Relaxed structures from a DFT study of an adlayer of N(CH3)3 on Ni(111)

They can include metastable forms and reference structures, such as a clean host or a free molecule. Learned potentials proposed many of the starting structures, and made any amorphous part.

A slab (C3H9NNi64, net moment 39.5 μB), relaxed in rev-vdW-DF2 with the first 32 atoms held:
77
Lattice="9.8909 0 0 -4.9455 8.5658 0 0 0 22.5" pbc="T T F"
Ni 0 0 6
Ni 2.473 0 6
Ni 4.946 0 6
Ni 7.418 0 6
Ni -1.236 2.141 6
Ni 1.236 2.141 6
Ni 3.709 2.141 6
Ni 6.182 2.141 6
Ni -2.473 4.283 6
Ni 0 4.283 6
Ni 2.473 4.283 6
Ni 4.946 4.283 6
Ni -3.709 6.424 6
Ni -1.236 6.424 6
Ni 1.236 6.424 6
Ni 3.709 6.424 6
Ni 0 1.428 8.019
Ni 2.473 1.428 8.019
Ni 4.946 1.428 8.019
Ni 7.418 1.428 8.019
Ni -1.236 3.569 8.019
Ni 1.236 3.569 8.019
Ni 3.709 3.569 8.019
Ni 6.182 3.569 8.019
Ni -2.473 5.71 8.019
Ni 0 5.71 8.019
Ni 2.473 5.71 8.019
Ni 4.946 5.71 8.019
Ni -3.709 7.852 8.019
Ni -1.236 7.852 8.019
Ni 1.236 7.852 8.019
Ni 3.709 7.852 8.019
Ni 1.243 0.713 10.026
Ni 8.656 0.713 10.026
Ni 2.477 2.849 10.026
Ni 7.423 2.85 10.026
Ni 0.004 2.853 10.03
Ni 4.949 2.853 10.022
Ni -1.229 4.996 10.026
Ni 1.238 4.996 10.026
Ni 3.711 4.994 10.029
Ni 6.188 4.993 10.029
Ni -2.469 7.136 10.022
Ni 2.477 7.136 10.023
Ni 4.949 7.138 10.029
Ni 3.731 0.701 10.067
Ni 6.168 0.701 10.065
Ni 0.004 7.156 10.065
Ni -1.231 2.141 12.029
Ni 1.238 2.141 12.03
Ni 3.704 2.156 12.009
Ni 6.193 2.154 12.007
Ni -2.468 4.281 12.03
Ni 0.003 4.279 12.029
Ni 2.476 4.281 12.029
Ni 4.949 4.287 12.023
Ni -1.242 6.409 12.007
Ni 1.25 6.407 12.009
Ni 3.717 6.42 12.024
Ni 6.18 6.42 12.023
Ni -4.942 8.565 12.029
Ni -2.488 8.563 12.009
Ni 2.495 8.563 12.009
Ni 0.003 8.564 12.282
N 0.006 8.563 14.396
H 4.116 1.941 14.567
H 5.904 1.886 14.563
H 1.167 6.793 14.562
H -1.258 6.867 14.569
H 2.107 8.316 14.567
H -2.106 8.442 14.562
C 4.995 1.382 14.922
C 1.184 7.833 14.921
C -1.214 7.908 14.922
H 4.996 1.364 16.029
H 1.167 7.84 16.029
H -1.2 7.921 16.03

A slab (C3H9NNi64, net moment 39.5 μB), relaxed in rev-vdW-DF2 with the first 32 atoms held:
77
Lattice="9.8909 0 0 -4.9455 8.5658 0 0 0 22.5" pbc="T T F"
Ni 0 0 6
Ni 2.473 0 6
Ni 4.946 0 6
Ni 7.418 0 6
Ni -1.236 2.141 6
Ni 1.236 2.141 6
Ni 3.709 2.141 6
Ni 6.182 2.141 6
Ni -2.473 4.283 6
Ni 0 4.283 6
Ni 2.473 4.283 6
Ni 4.946 4.283 6
Ni -3.709 6.424 6
Ni -1.236 6.424 6
Ni 1.236 6.424 6
Ni 3.709 6.424 6
Ni 0 1.428 8.019
Ni 2.473 1.428 8.019
Ni 4.946 1.428 8.019
Ni 7.418 1.428 8.019
Ni -1.236 3.569 8.019
Ni 1.236 3.569 8.019
Ni 3.709 3.569 8.019
Ni 6.182 3.569 8.019
Ni -2.473 5.71 8.019
Ni 0 5.71 8.019
Ni 2.473 5.71 8.019
Ni 4.946 5.71 8.019
Ni -3.709 7.852 8.019
Ni -1.236 7.852 8.019
Ni 1.236 7.852 8.019
Ni 3.709 7.852 8.019
Ni 1.242 0.711 10.032
Ni 3.715 0.713 10.025
Ni 6.183 0.713 10.025
Ni 8.658 0.711 10.032
Ni 0.004 2.854 10.032
Ni 2.476 2.853 10.023
Ni 7.423 2.853 10.024
Ni -1.235 4.995 10.025
Ni 1.243 4.996 10.025
Ni -2.469 7.133 10.025
Ni 0.004 7.136 10.025
Ni 2.477 7.133 10.025
Ni 4.949 7.136 10.023
Ni 4.95 2.873 10.065
Ni 3.731 4.984 10.067
Ni 6.169 4.984 10.065
Ni 0.004 0.003 12.03
Ni -1.229 2.137 12.031
Ni 1.235 2.137 12.03
Ni 3.698 2.128 12.008
Ni 6.2 2.126 12.009
Ni -2.451 4.275 12.009
Ni 0.003 4.282 12.029
Ni 2.457 4.276 12.009
Ni -3.702 6.44 12.008
Ni -1.231 6.424 12.022
Ni 1.237 6.424 12.022
Ni 3.708 6.442 12.009
Ni -2.468 8.563 12.03
Ni 0.003 8.561 12.022
Ni 2.475 8.564 12.029
Ni 4.949 4.281 12.281
N 4.952 4.279 14.396
H 5.763 2.325 14.568
H 3.976 2.401 14.563
H 7.066 4.373 14.561
H 2.854 4.553 14.569
H 6.237 5.959 14.57
H 3.814 6.063 14.563
C 4.891 2.895 14.922
C 6.181 4.918 14.922
C 3.784 5.023 14.922
H 4.889 2.913 16.03
H 6.167 4.904 16.03
H 3.802 5.017 16.03

A slab (C6H18N2Ni64, net moment 39.4 μB), relaxed in rev-vdW-DF2 with the first 32 atoms held:
90
Lattice="9.8909 0 0 -4.9455 8.5658 0 0 0 22.5" pbc="T T F"
Ni 0 0 6
Ni 2.473 0 6
Ni 4.946 0 6
Ni 7.418 0 6
Ni -1.236 2.141 6
Ni 1.236 2.141 6
Ni 3.709 2.141 6
Ni 6.182 2.141 6
Ni -2.473 4.283 6
Ni 0 4.283 6
Ni 2.473 4.283 6
Ni 4.946 4.283 6
Ni -3.709 6.424 6
Ni -1.236 6.424 6
Ni 1.236 6.424 6
Ni 3.709 6.424 6
Ni 0 1.428 8.019
Ni 2.473 1.428 8.019
Ni 4.946 1.428 8.019
Ni 7.418 1.428 8.019
Ni -1.236 3.569 8.019
Ni 1.236 3.569 8.019
Ni 3.709 3.569 8.019
Ni 6.182 3.569 8.019
Ni -2.473 5.71 8.019
Ni 0 5.71 8.019
Ni 2.473 5.71 8.019
Ni 4.946 5.71 8.019
Ni -3.709 7.852 8.019
Ni -1.236 7.852 8.019
Ni 1.236 7.852 8.019
Ni 3.709 7.852 8.019
Ni 1.244 0.719 10.024
Ni 3.708 0.715 10.021
Ni 6.181 0.709 10.011
Ni 4.947 2.854 10.008
Ni -1.223 4.993 10.024
Ni 3.7 4.986 10.048
Ni 6.189 4.996 10.012
Ni -2.464 7.138 10.025
Ni 0.007 7.128 10.021
Ni 2.476 7.133 10.01
Ni 4.952 7.139 10.014
Ni 8.659 0.728 10.059
Ni -0.019 2.84 10.076
Ni 7.436 2.844 10.058
Ni 2.47 2.876 10.068
Ni 1.258 4.976 10.072
Ni 1.237 2.139 12.022
Ni 3.718 2.127 12.007
Ni 6.155 2.133 11.986
Ni -2.468 4.297 12.005
Ni -0.001 4.278 12.022
Ni 4.98 4.277 11.984
Ni -3.697 6.428 12.012
Ni -1.231 6.424 12.028
Ni 1.232 6.43 12.012
Ni 3.723 6.449 11.983
Ni 2.458 8.543 11.985
Ni -4.928 8.56 12.011
Ni -2.469 8.564 12.028
Ni -0.01 8.555 12.014
Ni 8.608 2.116 12.293
Ni 2.524 4.303 12.287
H 7.474 0.015 14.445
H 6.277 1.335 14.443
H 4.856 5.083 14.448
H 3.658 6.402 14.445
N 8.303 1.966 14.459
N 2.83 4.452 14.454
H 4.17 2.83 14.594
H 6.963 3.587 14.596
H -0.08 0.503 14.683
H 2.46 2.374 14.692
H -1.219 4.043 14.703
H 0.756 4.235 14.749
H 1.323 5.915 14.677
H 0.484 2.184 14.769
C 7.245 1.012 14.854
C 3.886 5.405 14.854
C 3.193 3.128 15.002
C 7.938 3.288 15.008
C -0.323 1.507 15.063
C 1.562 4.909 15.052
H 7.18 0.952 15.96
H 3.945 5.464 15.961
H 3.247 3.17 16.11
H 7.879 3.244 16.115
H -0.407 1.48 16.169
H 1.639 4.929 16.16

A slab (C6H18N2Ni64, net moment 39.4 μB), relaxed in rev-vdW-DF2 with the first 32 atoms held:
90
Lattice="9.8909 0 0 -4.9455 8.5658 0 0 0 22.5" pbc="T T F"
Ni 0 0 6
Ni 2.473 0 6
Ni 4.946 0 6
Ni 7.418 0 6
Ni -1.236 2.141 6
Ni 1.236 2.141 6
Ni 3.709 2.141 6
Ni 6.182 2.141 6
Ni -2.473 4.283 6
Ni 0 4.283 6
Ni 2.473 4.283 6
Ni 4.946 4.283 6
Ni -3.709 6.424 6
Ni -1.236 6.424 6
Ni 1.236 6.424 6
Ni 3.709 6.424 6
Ni 0 1.428 8.019
Ni 2.473 1.428 8.019
Ni 4.946 1.428 8.019
Ni 7.418 1.428 8.019
Ni -1.236 3.569 8.019
Ni 1.236 3.569 8.019
Ni 3.709 3.569 8.019
Ni 6.182 3.569 8.019
Ni -2.473 5.71 8.019
Ni 0 5.71 8.019
Ni 2.473 5.71 8.019
Ni 4.946 5.71 8.019
Ni -3.709 7.852 8.019
Ni -1.236 7.852 8.019
Ni 1.236 7.852 8.019
Ni 3.709 7.852 8.019
Ni 1.246 0.719 10.028
Ni 3.708 0.718 10.028
Ni 6.183 0.705 10.018
Ni 8.661 0.705 10.017
Ni 0.008 2.853 10.014
Ni 4.944 2.853 10.013
Ni -2.469 7.138 10.025
Ni -0.006 7.13 10.017
Ni 2.476 7.135 10.011
Ni 4.96 7.13 10.016
Ni 2.477 2.888 10.076
Ni 7.422 2.862 10.051
Ni -1.252 4.981 10.066
Ni 1.251 4.991 10.052
Ni 3.703 4.99 10.05
Ni 6.206 4.981 10.067
Ni 2.475 -0.001 12.033
Ni 7.42 0 12.016
Ni -1.213 2.105 11.986
Ni 1.245 2.142 12.021
Ni 3.707 2.142 12.022
Ni 6.163 2.107 11.987
Ni 0.004 4.272 11.993
Ni 4.946 4.272 11.992
Ni -3.696 6.419 12.018
Ni -1.244 6.418 12.018
Ni 1.221 6.458 11.987
Ni 3.728 6.457 11.984
Ni -4.928 8.562 12.025
Ni -0.011 8.562 12.027
Ni 7.419 4.209 12.291
Ni 2.474 4.351 12.288
H 6.297 1.995 14.484
H 8.531 1.975 14.48
H -0.369 3.44 14.479
N 7.432 3.778 14.467
N 2.485 4.784 14.467
H 4.575 5.122 14.479
H 1.35 6.566 14.482
H 3.585 6.587 14.479
H 5.338 3.481 14.559
H 0.391 5.081 14.56
H 1.609 2.893 14.841
H 3.374 2.892 14.808
H -1.57 5.67 14.81
H 6.555 5.669 14.84
C -1.281 2.996 14.886
C 6.255 3.009 14.915
C 1.309 5.554 14.914
C 3.663 5.566 14.886
C 2.497 3.465 15.134
C -2.448 5.097 15.134
H -1.221 2.948 15.994
H 6.239 2.938 16.023
H 1.294 5.626 16.022
H 3.722 5.614 15.994
H 2.517 3.59 16.237
H -2.43 4.972 16.237

A slab (C9H27N3Ni64, net moment 39.3 μB), relaxed in rev-vdW-DF2 with the first 32 atoms held:
103
Lattice="9.8909 0 0 -4.9455 8.5658 0 0 0 22.5" pbc="T T F"
Ni 0 0 6
Ni 2.473 0 6
Ni 4.946 0 6
Ni 7.418 0 6
Ni -1.236 2.141 6
Ni 1.236 2.141 6
Ni 3.709 2.141 6
Ni 6.182 2.141 6
Ni -2.473 4.283 6
Ni 0 4.283 6
Ni 2.473 4.283 6
Ni 4.946 4.283 6
Ni -3.709 6.424 6
Ni -1.236 6.424 6
Ni 1.236 6.424 6
Ni 3.709 6.424 6
Ni 0 1.428 8.019
Ni 2.473 1.428 8.019
Ni 4.946 1.428 8.019
Ni 7.418 1.428 8.019
Ni -1.236 3.569 8.019
Ni 1.236 3.569 8.019
Ni 3.709 3.569 8.019
Ni 6.182 3.569 8.019
Ni -2.473 5.71 8.019
Ni 0 5.71 8.019
Ni 2.473 5.71 8.019
Ni 4.946 5.71 8.019
Ni -3.709 7.852 8.019
Ni -1.236 7.852 8.019
Ni 1.236 7.852 8.019
Ni 3.709 7.852 8.019
Ni 8.662 0.713 10.008
Ni 4.941 2.851 10.023
Ni 7.42 2.853 10.013
Ni -1.233 4.997 10.014
Ni 1.242 4.991 10.011
Ni 3.711 4.987 10.021
Ni 6.183 4.996 10.023
Ni -2.47 7.144 10.023
Ni 2.481 7.133 10.011
Ni 4.954 7.14 10.02
Ni 1.249 0.734 10.069
Ni 3.737 0.698 10.079
Ni 6.173 0.702 10.057
Ni 0.019 2.845 10.051
Ni 2.46 2.833 10.071
Ni 0.006 7.153 10.06
Ni 3.717 2.139 12.024
Ni 8.627 2.136 11.986
Ni 6.184 2.155 12.005
Ni -0.007 4.308 11.987
Ni 2.484 4.287 12.012
Ni 4.948 4.282 12.024
Ni 7.415 4.286 12.012
Ni -3.705 6.422 12.022
Ni -1.245 6.42 12.009
Ni 1.26 6.401 11.99
Ni 3.727 6.413 12.013
Ni -2.466 8.562 12.024
Ni 2.507 8.556 11.988
Ni 4.945 8.553 12.007
Ni 1.195 2.159 12.295
Ni 0.054 8.542 12.296
H -1.126 2.92 14.45
H 1.163 6.439 14.45
H 2.366 7.756 14.445
N 0.901 2.297 14.457
H 0.067 4.246 14.451
N 0.345 8.395 14.455
H 9.454 0.674 14.594
H 6.646 1.439 14.617
H 1.27 0.209 14.722
H 4.939 1.913 14.69
H 2.4 3.769 14.686
H 6.683 4.814 14.707
H 4.578 5.985 14.723
H -1.174 6.939 14.663
H 3.214 0.052 14.754
H 2.977 2.091 14.759
C -0.156 3.246 14.857
C 1.396 7.438 14.855
C 0.538 0.973 15.008
C 5.659 1.15 15.01
C -0.927 7.939 15.047
C 2.165 2.76 15.059
C 6.775 4.975 15.796
C 4.679 6.13 15.813
H -0.216 3.299 15.965
H -2.048 5.057 16.049
H 1.457 7.381 15.963
H 0.472 1.026 16.115
H 5.696 1.105 16.118
H 4.178 7.071 16.089
H 2.084 2.779 16.166
N 6.084 6.195 16.177
H -0.851 7.907 16.155
H 6.364 4.075 16.318
H 4.146 5.293 16.328
C -3.638 6.48 17.59
H -2.567 6.566 17.83
H -4.128 7.432 17.843
H 5.818 5.685 18.242

A slab (C9H27N3Ni64, net moment 39.4 μB), relaxed in rev-vdW-DF2 with the first 32 atoms held:
103
Lattice="9.8909 0 0 -4.9455 8.5658 0 0 0 22.5" pbc="T T F"
Ni 0 0 6
Ni 2.473 0 6
Ni 4.946 0 6
Ni 7.418 0 6
Ni -1.236 2.141 6
Ni 1.236 2.141 6
Ni 3.709 2.141 6
Ni 6.182 2.141 6
Ni -2.473 4.283 6
Ni 0 4.283 6
Ni 2.473 4.283 6
Ni 4.946 4.283 6
Ni -3.709 6.424 6
Ni -1.236 6.424 6
Ni 1.236 6.424 6
Ni 3.709 6.424 6
Ni 0 1.428 8.019
Ni 2.473 1.428 8.019
Ni 4.946 1.428 8.019
Ni 7.418 1.428 8.019
Ni -1.236 3.569 8.019
Ni 1.236 3.569 8.019
Ni 3.709 3.569 8.019
Ni 6.182 3.569 8.019
Ni -2.473 5.71 8.019
Ni 0 5.71 8.019
Ni 2.473 5.71 8.019
Ni 4.946 5.71 8.019
Ni -3.709 7.852 8.019
Ni -1.236 7.852 8.019
Ni 1.236 7.852 8.019
Ni 3.709 7.852 8.019
Ni 1.25 0.709 10.023
Ni 6.173 0.703 10.05
Ni 8.662 0.712 10.013
Ni 2.48 2.845 10.02
Ni 4.95 2.85 10.01
Ni 0.009 2.855 10.023
Ni 7.425 2.857 10.014
Ni -1.229 5.002 10.024
Ni 1.236 4.998 10.02
Ni 3.71 4.992 10.011
Ni 2.475 7.137 10.009
Ni 3.732 0.692 10.072
Ni 6.187 5.012 10.06
Ni -2.491 7.122 10.077
Ni 4.964 7.127 10.059
Ni -0.002 7.159 10.069
Ni 0.005 0.014 12.007
Ni -1.224 2.145 12.011
Ni 1.242 2.14 12.023
Ni 3.706 2.147 12.013
Ni 6.196 2.165 11.986
Ni -2.455 4.277 12.013
Ni 0.004 4.281 12.024
Ni 2.463 4.271 12.011
Ni 4.931 4.261 11.988
Ni -1.234 6.42 12.023
Ni 1.247 6.409 12.008
Ni 3.683 6.415 11.989
Ni -2.473 8.561 12.023
Ni 2.508 8.56 11.987
Ni 4.996 0.018 12.29
Ni 6.138 6.401 12.298
H 7.307 0.806 14.448
H 6.102 2.12 14.447
H 5.008 4.311 14.449
H 3.817 5.638 14.446
N 5.288 0.162 14.452
N 5.845 6.26 14.46
H 1.699 7.12 14.611
H 4.508 7.883 14.592
H 3.764 1.614 14.656
H -0.368 2.556 14.731
H 1.732 3.739 14.709
H -2.548 4.787 14.688
H -0.007 6.644 14.689
H -3.676 8.347 14.733
H -1.734 8.499 14.745
H -1.972 6.465 14.772
C 6.335 1.122 14.854
C 4.785 5.311 14.855
C 4.014 0.615 15.041
C 0.713 7.408 15.006
C 5.48 7.582 15.011
C -2.784 5.794 15.065
C -0.262 2.411 15.82
C 1.828 3.578 15.796
H 6.393 1.18 15.962
H 2.897 3.5 16.046
H 4.722 5.256 15.963
H 4.086 0.647 16.148
H -0.757 1.469 16.098
H 0.754 7.453 16.114
H 5.407 7.527 16.118
N 1.145 2.353 16.178
H -2.87 5.769 16.171
H -0.796 3.247 16.337
H 1.415 4.475 16.321
C 1.322 2.067 17.591
H 0.839 1.111 17.843
H 2.394 1.987 17.826
H 0.885 2.858 18.246

A slab (C9H27N3Ni64, net moment 39.3 μB), relaxed in rev-vdW-DF2 with the first 32 atoms held:
103
Lattice="9.8909 0 0 -4.9455 8.5658 0 0 0 22.5" pbc="T T F"
Ni 0 0 6
Ni 2.473 0 6
Ni 4.946 0 6
Ni 7.418 0 6
Ni -1.236 2.141 6
Ni 1.236 2.141 6
Ni 3.709 2.141 6
Ni 6.182 2.141 6
Ni -2.473 4.283 6
Ni 0 4.283 6
Ni 2.473 4.283 6
Ni 4.946 4.283 6
Ni -3.709 6.424 6
Ni -1.236 6.424 6
Ni 1.236 6.424 6
Ni 3.709 6.424 6
Ni 0 1.428 8.019
Ni 2.473 1.428 8.019
Ni 4.946 1.428 8.019
Ni 7.418 1.428 8.019
Ni -1.236 3.569 8.019
Ni 1.236 3.569 8.019
Ni 3.709 3.569 8.019
Ni 6.182 3.569 8.019
Ni -2.473 5.71 8.019
Ni 0 5.71 8.019
Ni 2.473 5.71 8.019
Ni 4.946 5.71 8.019
Ni -3.709 7.852 8.019
Ni -1.236 7.852 8.019
Ni 1.236 7.852 8.019
Ni 3.709 7.852 8.019
Ni 3.716 0.713 10.008
Ni -0.005 2.85 10.023
Ni 2.474 2.853 10.013
Ni -1.234 4.987 10.02
Ni 1.237 4.996 10.023
Ni 3.712 4.998 10.014
Ni 6.186 4.991 10.011
Ni -2.465 7.133 10.011
Ni 0.009 7.14 10.02
Ni 2.475 7.144 10.023
Ni 1.227 0.702 10.058
Ni 6.194 0.734 10.069
Ni 8.682 0.698 10.079
Ni 4.964 2.845 10.051
Ni 7.405 2.833 10.07
Ni 4.951 7.153 10.06
Ni -1.229 2.138 12.024
Ni 3.682 2.136 11.986
Ni 1.238 2.154 12.005
Ni -2.462 4.287 12.01
Ni 0.002 4.282 12.022
Ni 2.469 4.286 12.012
Ni 4.938 4.308 11.987
Ni -3.686 6.401 11.99
Ni -1.219 6.413 12.012
Ni 1.239 6.422 12.023
Ni 3.7 6.421 12.011
Ni -2.439 8.556 11.988
Ni -0.001 8.552 12.006
Ni 2.479 8.561 12.024
Ni 6.139 2.16 12.291
Ni -4.893 8.543 12.299
H 3.836 2.949 14.449
H 6.135 6.454 14.449
H -2.565 7.782 14.445
N 5.855 2.305 14.453
H 5.042 4.263 14.451
N -4.593 8.402 14.458
H 4.498 0.698 14.616
H 1.69 1.459 14.594
H 6.204 0.221 14.685
H -0.017 1.924 14.726
H 7.932 2.078 14.743
H 7.378 3.758 14.659
H 1.625 4.729 14.713
H -0.476 5.907 14.697
H 3.801 6.928 14.689
H 8.168 0.039 14.769
C 4.808 3.265 14.856
C -3.533 7.454 14.854
C 5.486 0.985 15.007
C 0.716 1.16 15.009
C 7.13 2.758 15.042
C 4.036 7.936 15.064
C 1.522 4.581 15.802
C -0.571 5.743 15.785
H 4.75 3.321 15.964
H -1.639 5.662 16.035
H -3.47 7.401 15.962
H 5.45 1.029 16.115
H 0.783 1.106 16.117
H 7.058 2.787 16.149
H 2.018 3.637 16.076
N 0.115 4.519 16.163
H 4.121 7.914 16.171
H 2.056 5.415 16.322
H -0.16 6.64 16.312
C -0.057 4.231 17.576
H 0.429 3.277 17.827
H -1.129 4.149 17.813
H 0.38 5.023 18.23

A slab (C9H27N3Ni64, net moment 39.4 μB), relaxed in rev-vdW-DF2 with the first 32 atoms held:
103
Lattice="9.8909 0 0 -4.9455 8.5658 0 0 0 22.5" pbc="T T F"
Ni 0 0 6
Ni 2.473 0 6
Ni 4.946 0 6
Ni 7.418 0 6
Ni -1.236 2.141 6
Ni 1.236 2.141 6
Ni 3.709 2.141 6
Ni 6.182 2.141 6
Ni -2.473 4.283 6
Ni 0 4.283 6
Ni 2.473 4.283 6
Ni 4.946 4.283 6
Ni -3.709 6.424 6
Ni -1.236 6.424 6
Ni 1.236 6.424 6
Ni 3.709 6.424 6
Ni 0 1.428 8.019
Ni 2.473 1.428 8.019
Ni 4.946 1.428 8.019
Ni 7.418 1.428 8.019
Ni -1.236 3.569 8.019
Ni 1.236 3.569 8.019
Ni 3.709 3.569 8.019
Ni 6.182 3.569 8.019
Ni -2.473 5.71 8.019
Ni 0 5.71 8.019
Ni 2.473 5.71 8.019
Ni 4.946 5.71 8.019
Ni -3.709 7.852 8.019
Ni -1.236 7.852 8.019
Ni 1.236 7.852 8.019
Ni 3.709 7.852 8.019
Ni 1.25 0.709 10.023
Ni 6.173 0.703 10.05
Ni 8.662 0.712 10.012
Ni 2.48 2.845 10.02
Ni 4.949 2.85 10.011
Ni 0.009 2.855 10.023
Ni 7.424 2.856 10.014
Ni -1.23 5.003 10.023
Ni 1.236 4.999 10.02
Ni 3.709 4.992 10.011
Ni 2.475 7.137 10.009
Ni 3.732 0.692 10.073
Ni 6.186 5.012 10.059
Ni -2.491 7.122 10.076
Ni 4.964 7.127 10.059
Ni -0.002 7.158 10.069
Ni 0.004 0.015 12.007
Ni -1.225 2.145 12.009
Ni 1.242 2.141 12.024
Ni 3.705 2.147 12.015
Ni 6.195 2.165 11.986
Ni -2.456 4.277 12.011
Ni 0.004 4.281 12.022
Ni 2.463 4.271 12.011
Ni 4.931 4.26 11.988
Ni -1.235 6.421 12.022
Ni 1.246 6.41 12.008
Ni 3.683 6.415 11.989
Ni -2.474 8.562 12.023
Ni 2.508 8.56 11.986
Ni 4.995 0.017 12.293
Ni 6.137 6.401 12.294
H 7.325 0.779 14.446
H 6.131 2.104 14.447
H 5.032 4.301 14.45
H 3.832 5.62 14.447
N 5.298 0.154 14.457
N 5.853 6.256 14.455
H 1.691 7.098 14.588
H 4.502 7.868 14.614
H 3.797 1.623 14.686
H -0.478 2.663 14.697
H 1.626 3.837 14.714
H -2.52 4.798 14.659
H -0.015 6.632 14.728
H -3.682 8.338 14.691
H -1.96 6.476 14.751
H -1.722 8.51 14.768
C 6.356 1.104 14.854
C 4.802 5.3 14.856
C -2.766 5.797 15.045
C 0.719 7.397 15.008
C 5.487 7.577 15.009
C 4.035 0.617 15.062
C -0.571 2.825 15.785
C 1.524 3.983 15.803
H 6.417 1.159 15.962
H -1.639 2.907 16.037
H 4.741 5.244 15.963
H 2.023 4.924 16.08
H 0.792 7.451 16.114
H 5.447 7.532 16.117
H 4.12 0.64 16.169
N 0.118 4.046 16.166
H -2.84 5.764 16.152
H -0.161 1.926 16.309
H 2.057 3.146 16.32
C -0.053 4.331 17.579
H -1.124 4.416 17.817
H 0.436 5.285 17.831
H 0.383 3.537 18.232
